Relaxed point defects in NbPO5 (P21/c)

Each is one defect in a periodic cell, named by the atoms that it adds and removes. Nearby atoms may have rearranged, and its site needn't be the most stable one. Unless it was free, the lattice is the bulk crystal's, which may come from another functional.

One O vacancy (Nb16O79P16, charge +2), loosely relaxed in r2SCAN:
111
Lattice="6.8089 -10.6523 -0.0156 -6.8089 -10.6523 0.0156 6.0491 0 -11.3037" pbc="T T T"
O 4.15 -17.395 -10.929
O 4.137 -12.141 -10.916
O 10.959 -12.052 -10.928
O 4.177 -6.767 -10.905
P 8.001 -4.294 -10.264
P 8.15 -14.725 -10.181
P 1.373 -9.454 -10.162
P 8.181 -9.38 -10.2
O 8.691 -10.793 -9.994
O 8.596 -5.637 -9.961
O 1.983 -5.428 -9.893
O 2.195 -10.696 -9.784
O 2.184 -13.854 -9.679
O 2.112 -8.215 -9.707
O 9.02 -13.614 -9.622
O 9.134 -8.363 -9.591
O 6.677 -4.046 -9.572
O 6.761 -14.673 -9.536
O -0.001 -9.508 -9.503
O 6.816 -9.216 -9.495
Nb 3.183 -12.366 -9.208
Nb 3.432 -17.377 -9.114
Nb 10.12 -11.99 -9.135
Nb 3.324 -6.721 -9.124
O 4.303 -15.7 -8.671
O 11.151 -10.471 -8.602
O 4.486 -5.369 -8.496
O 4.792 -18.439 -8.403
O 4.697 -12.997 -8.383
O 4.521 -8.222 -8.432
O 4.622 -2.54 -8.334
Nb 5.695 -14.703 -7.861
Nb -1.078 -9.405 -7.822
Nb 5.676 -4.009 -7.819
Nb 5.969 -9.129 -7.709
O 2.303 -12.029 -7.462
O 8.994 -11.851 -7.487
O 6.639 -10.995 -7.464
O 2.439 -17.246 -7.362
O 2.279 -6.622 -7.44
O 6.779 -16.306 -7.34
O 6.978 -5.531 -7.254
O 0.038 -10.978 -7.231
O 7.09 -13.42 -7.086
O 0.335 -8.125 -7.065
O 0.327 -13.447 -7.044
O 7.246 -7.98 -6.985
P 7.617 -12.019 -6.848
P 0.901 -6.746 -6.784
P 1.09 -17.221 -6.679
P 0.943 -12.094 -6.737
O 4.886 -14.732 -6.059
O -1.909 -9.432 -6.03
O 5.015 -9.386 -6.011
O 4.919 -4.131 -6.018
O 7.796 -11.75 -5.359
O 1.218 -11.922 -5.25
O 1.118 -6.543 -5.291
O 1.277 -17.139 -5.187
P -1.642 -14.549 -4.504
P 5.115 -14.54 -4.546
P -1.668 -9.237 -4.525
P 5.146 -9.174 -4.485
O -1.087 -13.157 -4.292
O 5.678 -13.156 -4.29
O -1.108 -7.848 -4.287
O 5.731 -7.795 -4.263
O -0.717 -15.622 -3.964
O -0.742 -10.322 -4.002
O -0.775 -4.979 -4.009
O 3.737 -14.668 -3.893
O 6.016 -10.267 -3.898
O -3.043 -9.352 -3.861
O 3.733 -9.276 -3.914
O 3.781 -4.013 -3.876
Nb 7.122 -11.923 -3.474
Nb 0.312 -6.616 -3.464
Nb 0.377 -17.246 -3.37
Nb 0.361 -11.947 -3.43
O 1.318 -8.183 -2.986
O 1.327 -2.853 -3.04
O 1.325 -18.848 -2.914
O 1.335 -13.521 -2.949
O -5.085 -10.872 -2.728
O 1.694 -10.839 -2.656
O 1.7 -5.532 -2.733
O 1.723 -16.18 -2.615
Nb 2.662 -3.957 -2.264
Nb 2.715 -14.582 -2.192
Nb -4.114 -9.309 -2.197
Nb 2.681 -9.247 -2.221
O -0.736 -12.053 -1.769
O 6.103 -11.993 -1.768
O -0.741 -6.691 -1.78
O -0.718 -17.282 -1.738
O 3.802 -12.951 -1.672
O 3.793 -7.606 -1.703
O -3.082 -12.961 -1.637
O -3.049 -7.656 -1.612
O -2.682 -15.787 -1.357
O 4.145 -15.827 -1.365
O -2.632 -10.499 -1.356
O 4.145 -10.473 -1.403
P -2.117 -11.902 -1.133
P 4.712 -11.854 -1.136
P -2.114 -6.568 -1.111
P 4.689 -6.519 -1.146
O 1.891 -14.53 -0.371
O -4.913 -9.403 -0.36
O 1.897 -9.118 -0.378
O 1.789 -3.993 -0.433

One Nb vacancy (Nb15O80P16, charge -5), loosely relaxed in r2SCAN:
111
Lattice="6.8089 -10.6523 -0.0156 -6.8089 -10.6523 0.0156 6.0491 0 -11.3037" pbc="T T T"
O 10.998 -12.11 -10.952
O 4.224 -17.465 -10.923
O 4.189 -12.127 -10.921
O 4.18 -6.741 -10.92
P 1.347 -14.789 -10.176
P 8.182 -14.743 -10.173
P 8.126 -9.473 -10.198
P 1.263 -9.4 -10.071
O 8.602 -10.896 -9.998
O 1.889 -5.52 -9.986
O 8.685 -5.51 -9.976
O 1.956 -10.774 -9.833
O 2.271 -13.682 -9.667
O -0.122 -9.262 -9.666
O 9.063 -8.423 -9.661
O 6.771 -14.67 -9.562
O 9.096 -13.712 -9.621
O 6.738 -9.304 -9.56
O 6.77 -3.945 -9.559
O 2.271 -8.322 -9.549
Nb 3.324 -12.053 -9.07
Nb 10.264 -11.825 -9.061
Nb 3.316 -6.689 -9.07
Nb 3.481 -17.531 -9.02
O 11.009 -10.302 -8.778
O 4.377 -5.137 -8.665
O 4.324 -15.732 -8.633
O 4.349 -10.461 -8.595
O 4.765 -13.093 -8.367
O 4.719 -7.789 -8.303
O 4.789 -2.443 -8.269
O 4.794 -18.329 -8.249
Nb 5.685 -14.737 -7.9
Nb 5.685 -9.361 -7.87
Nb 5.704 -3.995 -7.878
O 2.297 -17.333 -7.385
O 2.355 -12.137 -7.38
O 9.115 -11.921 -7.395
O -0.015 -11.216 -7.376
O 2.336 -6.441 -7.399
O 6.768 -5.746 -7.353
O 6.797 -16.327 -7.314
O 6.797 -11.006 -7.327
O 7.176 -13.473 -7.02
O 7.169 -8.192 -7.001
O 0.467 -13.685 -6.94
O 0.576 -8.165 -6.868
P 0.892 -12.2 -6.81
P 7.732 -12.087 -6.8
P 0.941 -6.762 -6.752
P 7.717 -6.782 -6.804
O 4.878 -14.739 -6.037
O -2.119 -9.453 -6.038
O 4.889 -9.453 -6.023
O 4.883 -4.149 -6.027
O 1.108 -17.202 -5.27
O 1.164 -11.996 -5.266
O 7.923 -11.858 -5.28
O 1.168 -6.349 -5.239
P -1.712 -9.232 -4.666
P -1.685 -14.571 -4.526
P 5.096 -14.512 -4.548
P 5.127 -9.214 -4.535
O -1.144 -13.172 -4.276
O 5.684 -13.14 -4.286
O -1.036 -7.862 -4.313
O 5.678 -7.823 -4.297
O -0.746 -15.62 -3.96
O -0.742 -10.306 -4.047
O 6.054 -10.279 -3.977
O -0.82 -4.954 -3.956
O 3.712 -14.613 -3.897
O 3.749 -9.339 -3.878
O 3.749 -4.054 -3.872
O -2.956 -9.273 -3.721
Nb 0.305 -11.886 -3.538
Nb 7.186 -11.92 -3.458
Nb 0.291 -6.614 -3.528
Nb 0.378 -17.278 -3.441
O 1.324 -18.843 -2.952
O 1.348 -8.158 -2.984
O 1.339 -2.856 -2.98
O 1.299 -13.501 -2.94
O 1.715 -16.171 -2.685
O -5.103 -10.832 -2.668
O 1.697 -10.845 -2.714
O 1.671 -5.528 -2.653
Nb 2.65 -14.54 -2.194
Nb 2.659 -9.271 -2.207
Nb 2.664 -3.998 -2.191
Nb -4.065 -9.251 -2.134
O -0.735 -17.325 -1.791
O -0.709 -12.025 -1.787
O 6.082 -11.984 -1.802
O -0.734 -6.647 -1.784
O -3.011 -12.991 -1.666
O 3.778 -12.921 -1.703
O 3.783 -7.642 -1.667
O -3.051 -7.542 -1.66
O 4.166 -15.751 -1.372
O -2.638 -10.534 -1.368
O 4.143 -10.477 -1.376
O -2.67 -15.838 -1.339
P -2.079 -11.921 -1.112
P 4.713 -11.864 -1.116
P 4.714 -6.575 -1.1
P -2.098 -6.494 -1.103
O 1.879 -14.524 -0.385
O 1.843 -9.227 -0.402
O 1.867 -3.87 -0.396
O -4.716 -9.221 -0.341

One Nb vacancy (Nb15O80P16, charge -4, atomic moments summing to 0.8 μB), loosely relaxed in r2SCAN:
111
Lattice="6.8089 -10.6523 -0.0156 -6.8089 -10.6523 0.0156 6.0491 0 -11.3037" pbc="T T T"
O 10.98 -12.13 -10.962
O 4.214 -17.461 -10.925
O 4.2 -12.131 -10.921
O 4.201 -6.73 -10.912
P 1.362 -14.786 -10.165
P 8.189 -14.758 -10.18
P 8.111 -9.47 -10.206
P 1.409 -9.445 -10.107
O 8.589 -10.893 -10.003
O 1.907 -5.534 -9.992
O 8.684 -5.512 -9.968
O 1.984 -10.825 -9.885
O 9.055 -8.425 -9.668
O 6.778 -14.701 -9.561
O 2.307 -13.699 -9.645
O 9.093 -13.724 -9.62
O -0.049 -9.368 -9.576
O 6.73 -9.305 -9.559
O 2.309 -8.352 -9.56
O 6.792 -3.922 -9.536
Nb 3.407 -12.107 -9.051
Nb 10.241 -11.818 -9.074
Nb 3.378 -6.636 -9.06
Nb 3.468 -17.54 -9.019
O 11.037 -10.325 -8.821
O 4.399 -5.116 -8.656
O 4.342 -15.744 -8.615
O 4.36 -10.47 -8.604
O 4.785 -18.367 -8.301
O 4.804 -13.118 -8.344
O 4.726 -7.791 -8.306
O 4.776 -2.44 -8.272
Nb 5.728 -14.8 -7.882
Nb 5.688 -9.367 -7.864
Nb 5.738 -3.943 -7.854
O 0.027 -11.131 -7.484
O 2.303 -17.338 -7.375
O 2.377 -12.089 -7.382
O 9.112 -11.911 -7.398
O 2.357 -6.462 -7.403
O 6.814 -16.37 -7.314
O 6.789 -11.015 -7.325
O 6.794 -5.707 -7.33
O 0.447 -13.584 -6.95
O 7.188 -13.483 -7.024
O 7.155 -8.172 -7.007
O 0.599 -8.202 -6.928
P 0.91 -12.108 -6.843
P 7.732 -12.093 -6.8
P 0.973 -6.804 -6.758
P 7.72 -6.772 -6.796
O 4.901 -14.762 -6.034
O -2.131 -9.51 -6.016
O 4.89 -9.455 -6.022
O 4.891 -4.129 -6.022
O 1.112 -17.207 -5.259
O 1.118 -11.883 -5.299
O 7.918 -11.865 -5.279
O 1.174 -6.413 -5.246
P -1.725 -9.227 -4.654
P -1.69 -14.554 -4.518
P 5.105 -14.524 -4.544
P 5.127 -9.212 -4.534
O -1.14 -13.158 -4.273
O 5.678 -13.143 -4.288
O -1.069 -7.844 -4.345
O 5.678 -7.821 -4.298
O -0.748 -15.608 -3.958
O -0.769 -10.277 -3.988
O 6.057 -10.276 -3.978
O -0.797 -4.955 -3.951
O 3.72 -14.633 -3.899
O 3.75 -9.339 -3.872
O 3.747 -4.039 -3.864
O -2.992 -9.241 -3.71
Nb 0.296 -11.865 -3.538
Nb 7.173 -11.927 -3.465
Nb 0.287 -6.629 -3.527
Nb 0.358 -17.256 -3.444
O 1.303 -13.489 -2.966
O 1.332 -8.168 -2.983
O 1.328 -2.853 -2.977
O 1.304 -18.84 -2.925
O 1.7 -16.166 -2.689
O -5.11 -10.831 -2.66
O 1.696 -10.847 -2.713
O 1.658 -5.523 -2.655
Nb 2.644 -14.533 -2.206
Nb 2.66 -9.271 -2.205
Nb -4.102 -9.25 -2.153
Nb 2.653 -3.997 -2.187
O -0.75 -17.316 -1.796
O -0.74 -11.982 -1.8
O 6.074 -11.98 -1.809
O -0.776 -6.696 -1.811
O -3.031 -12.968 -1.664
O 3.773 -12.921 -1.726
O 3.767 -7.635 -1.668
O -3.102 -7.576 -1.574
O 4.15 -15.773 -1.383
O 4.134 -10.478 -1.37
O -2.68 -15.83 -1.337
O -2.692 -10.509 -1.311
P -2.104 -11.901 -1.107
P 4.703 -11.868 -1.125
P 4.699 -6.568 -1.102
P -2.119 -6.51 -1.096
O 1.884 -14.526 -0.391
O 1.83 -9.228 -0.408
O 1.879 -3.859 -0.384
O -4.914 -9.207 -0.299

One P vacancy (Nb16O80P15, charge -5), loosely relaxed in r2SCAN:
111
Lattice="6.8089 -10.6523 -0.0156 -6.8089 -10.6523 0.0156 6.0491 0 -11.3037" pbc="T T T"
O 4.212 -17.447 -10.923
O 4.165 -12.113 -10.93
O 11.032 -12.067 -10.948
O 4.141 -6.73 -10.912
P 1.307 -9.477 -10.174
P 8.185 -9.435 -10.214
P 1.355 -14.791 -10.144
P 8.147 -14.718 -10.15
O 1.85 -10.865 -9.992
O 8.707 -10.849 -10.027
O 8.701 -5.537 -9.97
O 1.803 -5.488 -9.859
O 9.128 -13.693 -9.663
O 9.113 -8.38 -9.66
O 6.753 -14.486 -9.57
O 2.269 -13.725 -9.571
O -0.089 -9.348 -9.566
O 6.803 -9.334 -9.568
O 2.226 -8.406 -9.616
O 6.771 -4.011 -9.54
Nb 3.398 -12.098 -9.055
Nb 10.234 -11.921 -9.089
Nb 3.463 -17.359 -9.048
Nb 3.158 -6.729 -8.911
O 4.307 -15.743 -8.668
O 4.301 -10.411 -8.649
O 11.107 -10.428 -8.649
O 4.333 -5.111 -8.633
O 4.822 -7.773 -8.417
O 4.784 -18.409 -8.28
O 4.705 -13.062 -8.317
O 4.754 -2.462 -8.311
Nb 5.659 -9.325 -7.931
Nb 5.644 -4.075 -7.892
Nb 5.875 -14.891 -7.788
Nb -0.841 -9.279 -7.687
O 6.723 -16.355 -7.456
O 2.309 -17.308 -7.414
O 2.251 -11.953 -7.41
O 9.089 -11.946 -7.444
O -0.144 -11.206 -7.378
O 6.764 -11.047 -7.347
O 2.597 -6.751 -7.287
O 6.787 -5.739 -7.342
O 0.418 -13.597 -6.962
O 7.205 -13.507 -6.975
O 7.21 -8.201 -7.01
P 0.87 -12.165 -6.789
P 7.709 -12.09 -6.803
O 0.499 -8.58 -6.841
P 7.727 -6.793 -6.805
O 4.898 -9.415 -6.059
O 4.845 -14.701 -6.034
O -2.009 -9.53 -6.021
O 4.874 -4.132 -6.026
O 1.146 -17.197 -5.281
O 1.076 -11.875 -5.283
O 7.955 -11.843 -5.296
O 1.309 -6.18 -5.098
P 5.083 -14.472 -4.554
P -1.688 -9.234 -4.563
P 5.133 -9.201 -4.571
P -1.712 -14.558 -4.521
O -1.088 -7.848 -4.403
O -1.155 -13.168 -4.261
O 5.674 -13.096 -4.298
O 5.691 -7.808 -4.313
O -0.763 -15.622 -3.975
O -0.775 -10.297 -3.972
O 6.069 -10.262 -4.014
O 3.693 -14.547 -3.895
O 3.763 -9.322 -3.902
O -0.859 -4.909 -3.935
O 3.732 -4.059 -3.869
O -3.041 -9.289 -3.839
Nb 0.352 -6.547 -3.717
Nb 0.352 -17.252 -3.466
Nb 7.19 -11.908 -3.471
Nb 0.343 -11.951 -3.444
O 1.323 -18.827 -2.979
O 1.353 -8.175 -3.031
O 1.323 -2.847 -2.985
O 1.299 -13.509 -2.931
O 1.699 -16.158 -2.709
O -5.097 -10.813 -2.682
O 1.695 -10.844 -2.708
O 1.669 -5.525 -2.535
Nb 2.642 -9.213 -2.251
Nb 2.72 -14.597 -2.164
Nb -4.088 -9.208 -2.153
Nb 2.631 -4.015 -2.188
O -0.713 -17.318 -1.776
O -0.741 -11.964 -1.771
O 6.092 -11.972 -1.804
O -0.736 -6.677 -1.801
O -3.041 -12.933 -1.691
O 3.792 -12.939 -1.656
O 3.791 -7.602 -1.687
O -3.05 -7.605 -1.647
O 4.12 -15.82 -1.427
O 4.146 -10.47 -1.392
O -2.629 -15.795 -1.326
O -2.676 -10.473 -1.345
P -2.13 -11.881 -1.112
P 4.719 -11.842 -1.126
P -2.037 -6.548 -1.08
P 4.721 -6.544 -1.117
O 1.895 -14.56 -0.376
O -4.95 -9.196 -0.379
O 1.885 -9.185 -0.41
O 1.904 -3.841 -0.348

One P vacancy (Nb16O80P15, charge -4, atomic moments summing to 0.9 μB), loosely relaxed in r2SCAN:
111
Lattice="6.8089 -10.6523 -0.0156 -6.8089 -10.6523 0.0156 6.0491 0 -11.3037" pbc="T T T"
O 11.024 -12.062 -10.951
O 4.207 -17.447 -10.922
O 4.165 -12.122 -10.932
O 4.222 -6.726 -10.909
P 1.349 -14.796 -10.155
P 8.166 -14.725 -10.17
P 1.319 -9.45 -10.163
P 8.174 -9.429 -10.197
O 1.872 -10.831 -9.976
O 8.693 -10.844 -10.006
O 8.701 -5.536 -9.97
O 1.839 -5.5 -9.902
O 9.139 -13.696 -9.68
O 6.774 -14.514 -9.584
O 2.255 -13.715 -9.596
O -0.074 -9.319 -9.556
O 6.788 -9.318 -9.558
O 2.244 -8.366 -9.622
O 9.107 -8.376 -9.649
O 6.765 -4.012 -9.549
Nb 3.393 -12.107 -9.059
Nb 10.23 -11.911 -9.091
Nb 3.459 -17.36 -9.045
Nb 3.176 -6.704 -8.892
O 4.31 -15.742 -8.675
O 4.313 -10.422 -8.648
O 11.116 -10.431 -8.647
O 4.337 -5.113 -8.641
O 4.772 -7.778 -8.374
O 4.781 -18.405 -8.276
O 4.7 -13.068 -8.321
O 4.749 -2.467 -8.317
Nb 5.652 -9.338 -7.917
Nb 5.656 -4.058 -7.893
Nb 5.877 -14.898 -7.805
Nb -0.836 -9.267 -7.679
O 2.303 -17.302 -7.413
O 6.726 -16.349 -7.441
O 2.246 -11.955 -7.416
O 9.083 -11.947 -7.446
O -0.153 -11.2 -7.38
O 6.76 -11.039 -7.343
O 2.498 -6.635 -7.282
O 6.783 -5.729 -7.339
O 0.412 -13.591 -6.97
O 7.193 -13.503 -6.983
O 7.195 -8.192 -7.015
P 0.865 -12.156 -6.796
P 7.704 -12.089 -6.806
O 0.512 -8.586 -6.843
P 7.721 -6.788 -6.806
O 4.846 -14.716 -6.041
O -2.008 -9.491 -6.004
O 4.889 -9.423 -6.049
O 4.878 -4.126 -6.029
O 1.137 -17.202 -5.28
O 1.069 -11.867 -5.289
O 7.944 -11.845 -5.296
O 1.37 -6.425 -5.167
P 5.109 -14.502 -4.568
P 5.123 -9.202 -4.561
P -1.704 -14.551 -4.525
P -1.697 -9.213 -4.544
O -1.103 -7.825 -4.351
O -1.15 -13.162 -4.261
O 5.687 -13.123 -4.303
O 5.69 -7.813 -4.305
O -0.758 -15.615 -3.977
O -0.78 -10.279 -3.962
O 6.055 -10.27 -4.005
O -0.784 -4.932 -3.988
O 3.741 -14.608 -3.875
O 3.752 -9.315 -3.892
O 3.737 -4.052 -3.872
O -3.049 -9.275 -3.82
Nb 0.397 -6.568 -3.731
Nb 0.347 -17.249 -3.467
Nb 0.332 -11.923 -3.456
Nb 7.169 -11.915 -3.479
O 1.319 -18.824 -2.967
O 1.311 -13.501 -2.959
O 1.326 -8.182 -2.977
O 1.327 -2.838 -2.981
O 1.704 -16.159 -2.712
O -5.11 -10.818 -2.673
O 1.692 -10.845 -2.705
O 1.673 -5.511 -2.599
Nb 2.694 -14.581 -2.19
Nb -4.118 -9.234 -2.152
Nb 2.646 -9.219 -2.228
Nb 2.642 -3.998 -2.193
O -0.72 -17.31 -1.779
O -0.741 -11.969 -1.777
O 6.079 -11.979 -1.813
O -3.04 -12.942 -1.691
O 3.782 -12.939 -1.665
O 3.787 -7.605 -1.685
O -0.707 -6.701 -1.735
O -3.054 -7.598 -1.621
O 4.148 -15.808 -1.409
O 4.138 -10.473 -1.393
O -2.645 -15.8 -1.329
O -2.685 -10.483 -1.347
P -2.127 -11.885 -1.112
P 4.71 -11.847 -1.128
P -2.07 -6.537 -1.093
P 4.717 -6.544 -1.115
O 1.903 -14.57 -0.396
O -4.942 -9.181 -0.371
O 1.882 -9.188 -0.396
O 1.892 -3.865 -0.364

One interstitial O atom (Nb16O81P16, charge -2), loosely relaxed in r2SCAN:
113
Lattice="6.8089 -10.6523 -0.0156 -6.8089 -10.6523 0.0156 6.0491 0 -11.3037" pbc="T T T"
O 10.908 -12.13 -10.971
O 4.239 -17.502 -10.937
O 4.22 -12.081 -10.902
O 4.202 -6.743 -10.919
O 0.062 -12.337 -10.706
P 0.74 -13.598 -10.433
P 8.164 -14.764 -10.18
P 8.189 -9.495 -10.168
P 1.367 -9.388 -10.156
O 8.593 -5.851 -10.063
O 8.643 -10.925 -9.965
O 2.042 -10.701 -9.86
O 1.916 -5.503 -9.94
O 2.12 -13.454 -9.726
O 2.256 -8.254 -9.663
O 6.764 -14.675 -9.563
O 9.075 -13.703 -9.614
O 9.187 -8.528 -9.571
O 6.719 -3.912 -9.551
O -0.006 -9.277 -9.521
O 6.801 -9.292 -9.542
Nb 3.117 -17.287 -9.244
Nb 3.366 -12.044 -9.077
Nb 10.211 -12.029 -9.107
Nb 3.394 -6.688 -9.087
O 4.319 -15.774 -8.669
O 11.155 -10.477 -8.672
O 4.393 -10.444 -8.601
O 4.367 -5.123 -8.607
O 4.779 -18.445 -8.299
O 4.709 -13.14 -8.336
O 4.74 -7.786 -8.333
O 4.72 -2.485 -8.303
Nb 5.662 -14.775 -7.906
Nb 5.731 -9.38 -7.865
Nb -1.133 -9.266 -7.869
Nb 5.756 -4.04 -7.864
O 2.33 -17.318 -7.375
O 2.335 -11.977 -7.377
O 9.12 -11.989 -7.433
O 6.832 -11.012 -7.355
O 2.326 -6.628 -7.402
O 6.819 -16.362 -7.334
O 0.018 -11.011 -7.306
O 6.826 -5.684 -7.314
O 7.148 -13.491 -7.059
O 0.385 -13.481 -7.002
O 0.415 -8.173 -6.968
O 7.172 -8.148 -7.008
P 0.924 -12.072 -6.77
P 7.727 -12.119 -6.812
P 0.943 -6.771 -6.76
P 7.755 -6.767 -6.776
O 4.895 -14.819 -6.051
O -1.912 -9.453 -6.008
O 4.924 -9.449 -6.033
O 4.907 -4.092 -6.023
O 1.146 -17.196 -5.253
O 1.148 -11.883 -5.252
O 7.932 -11.884 -5.306
O 1.162 -6.521 -5.258
P 5.125 -14.569 -4.562
P -1.681 -14.541 -4.513
P -1.672 -9.222 -4.528
P 5.144 -9.236 -4.534
O -1.116 -13.152 -4.253
O 5.692 -13.182 -4.33
O -1.093 -7.837 -4.285
O 5.704 -7.846 -4.281
O -0.732 -15.615 -3.986
O -0.75 -10.295 -3.957
O 6.055 -10.313 -3.981
O -0.761 -4.985 -3.973
O 3.747 -14.681 -3.898
O 3.753 -9.344 -3.893
O -3.041 -9.324 -3.843
O 3.772 -4.028 -3.84
Nb 0.347 -17.261 -3.452
Nb 7.168 -11.984 -3.478
Nb 0.343 -11.933 -3.454
Nb 0.349 -6.615 -3.447
O 1.328 -18.842 -2.955
O 1.317 -13.528 -2.971
O 1.335 -8.193 -2.966
O 1.364 -2.874 -3.031
O 1.713 -16.19 -2.675
O -5.106 -10.858 -2.683
O 1.71 -10.857 -2.67
O 1.695 -5.531 -2.652
Nb 2.681 -14.601 -2.211
Nb -4.133 -9.293 -2.18
Nb 2.7 -9.278 -2.201
Nb 2.688 -3.969 -2.135
O -0.726 -17.289 -1.796
O 6.06 -12.054 -1.831
O -0.71 -11.996 -1.763
O -0.731 -6.69 -1.782
O 3.751 -12.945 -1.735
O 3.802 -7.635 -1.71
O -3.003 -12.975 -1.623
O -3.037 -7.631 -1.632
O 4.157 -15.813 -1.389
O -2.662 -10.506 -1.357
O 4.171 -10.492 -1.41
O -2.687 -15.838 -1.305
P 4.696 -11.896 -1.16
P -2.084 -11.884 -1.091
P -2.103 -6.552 -1.11
P 4.719 -6.573 -1.114
O 1.905 -14.537 -0.385
O -4.906 -9.233 -0.365
O 1.944 -9.216 -0.367
O 1.782 -3.776 -0.439

One interstitial O atom (Nb16O81P16, charge -1, atomic moments summing to 0.9 μB), loosely relaxed in r2SCAN:
113
Lattice="6.8089 -10.6523 -0.0156 -6.8089 -10.6523 0.0156 6.0491 0 -11.3037" pbc="T T T"
O 10.979 -12.137 -10.951
O 4.225 -17.48 -10.937
O 4.21 -12.068 -10.898
O 4.184 -6.767 -10.926
O 0.218 -12.282 -10.538
P 0.841 -13.711 -10.38
P 8.166 -14.772 -10.184
P 8.186 -9.488 -10.18
P 1.343 -9.411 -10.175
O 8.661 -10.917 -9.989
O 8.599 -5.784 -10.029
O 1.927 -10.797 -9.929
O 1.913 -5.517 -9.938
O 2.175 -13.533 -9.699
O 9.086 -13.71 -9.632
O 9.173 -8.508 -9.589
O 2.296 -8.35 -9.644
O 6.641 -3.874 -9.604
O 6.774 -14.681 -9.548
O -0.025 -9.261 -9.536
O 6.805 -9.309 -9.531
Nb 3.114 -17.275 -9.245
Nb 10.19 -12.017 -9.108
Nb 3.381 -6.704 -9.105
Nb 3.436 -12.005 -9.046
O 4.326 -15.77 -8.656
O 11.148 -10.481 -8.672
O 4.35 -10.398 -8.616
O 4.357 -5.138 -8.612
O 4.767 -18.442 -8.293
O 4.72 -13.134 -8.332
O 4.754 -7.779 -8.339
O 4.689 -2.489 -8.274
Nb 5.682 -14.804 -7.889
Nb -1.139 -9.261 -7.868
Nb 5.748 -9.342 -7.85
Nb 5.704 -4.033 -7.831
O 9.086 -11.968 -7.452
O 2.329 -17.32 -7.374
O 2.324 -11.98 -7.405
O 6.788 -11.017 -7.354
O 2.326 -6.654 -7.414
O 6.831 -5.664 -7.35
O 6.829 -16.369 -7.323
O 0.01 -11.017 -7.328
O 7.138 -13.491 -7.054
O 0.375 -13.487 -7.036
O 0.409 -8.183 -6.969
O 7.16 -8.127 -7.01
P 0.914 -12.077 -6.789
P 7.702 -12.113 -6.816
P 0.952 -6.789 -6.753
P 7.752 -6.74 -6.782
O 4.902 -14.816 -6.045
O -1.907 -9.455 -6.011
O 4.923 -9.436 -6.034
O 4.906 -4.113 -6.012
O 1.122 -17.167 -5.261
O 1.138 -11.898 -5.271
O 7.925 -11.872 -5.314
O 1.175 -6.537 -5.255
P 5.132 -14.569 -4.553
P -1.669 -14.536 -4.5
P -1.667 -9.224 -4.531
P 5.143 -9.228 -4.533
O 5.698 -13.18 -4.32
O -1.122 -13.143 -4.266
O -1.091 -7.836 -4.285
O 5.702 -7.84 -4.28
O -0.733 -15.604 -3.963
O -0.74 -10.292 -3.959
O 6.057 -10.309 -3.986
O -0.75 -4.987 -3.975
O 3.756 -14.68 -3.888
O 3.758 -9.349 -3.886
O 3.767 -4.02 -3.852
O -3.037 -9.333 -3.849
Nb 7.164 -11.968 -3.488
Nb 0.353 -11.927 -3.458
Nb 0.351 -17.263 -3.444
Nb 0.348 -6.623 -3.443
O 1.331 -18.845 -2.976
O 1.325 -13.522 -2.972
O 1.342 -8.192 -2.961
O 1.37 -2.868 -3.047
O 1.716 -16.189 -2.678
O -5.107 -10.861 -2.681
O 1.718 -10.856 -2.68
O 1.691 -5.522 -2.645
Nb 2.684 -14.599 -2.208
Nb -4.126 -9.29 -2.191
Nb 2.707 -9.28 -2.197
Nb 2.691 -3.96 -2.182
O -0.733 -17.282 -1.797
O -0.712 -11.998 -1.767
O 6.086 -12.049 -1.812
O -0.729 -6.694 -1.78
O 3.772 -12.958 -1.699
O -3.036 -7.632 -1.654
O 3.799 -7.636 -1.703
O -3.006 -12.976 -1.616
O 4.157 -15.817 -1.385
O -2.666 -10.504 -1.361
O 4.171 -10.504 -1.385
O -2.704 -15.83 -1.316
P -2.084 -11.881 -1.094
P 4.716 -11.901 -1.142
P -2.106 -6.558 -1.12
P 4.711 -6.563 -1.117
O 1.733 -3.715 -0.461
O 1.897 -14.553 -0.385
O -4.917 -9.213 -0.378
O 1.922 -9.217 -0.374
